Relaxed point defects in In4As3Te (I-42m)

Each is one defect in a periodic cell, named by the atoms that it adds and removes. Nearby atoms may have rearranged, and its site needn't be the most stable one. Unless it was free, the lattice is the bulk crystal's, which may come from another functional.

One interstitial H atom (As3HIn4Te), relaxed in r2SCAN+rVV10 with the lattice free:
9
Lattice="-6.2458 -0.0129 0.0107 6.233 -6.233 -0.0214 15.5715 -15.5715 6.1324" pbc="T T T"
Te -3.119 -3.136 0.045
As -0.044 -6.21 0.353
In 7.677 -10.827 1.807
In 4.586 -7.685 1.818
As 9.276 -12.352 3.25
As 6.11 -9.285 3.26
H 3.069 -9.324 3.384
In 8.183 -14.438 4.4
In 10.649 -16.904 4.703
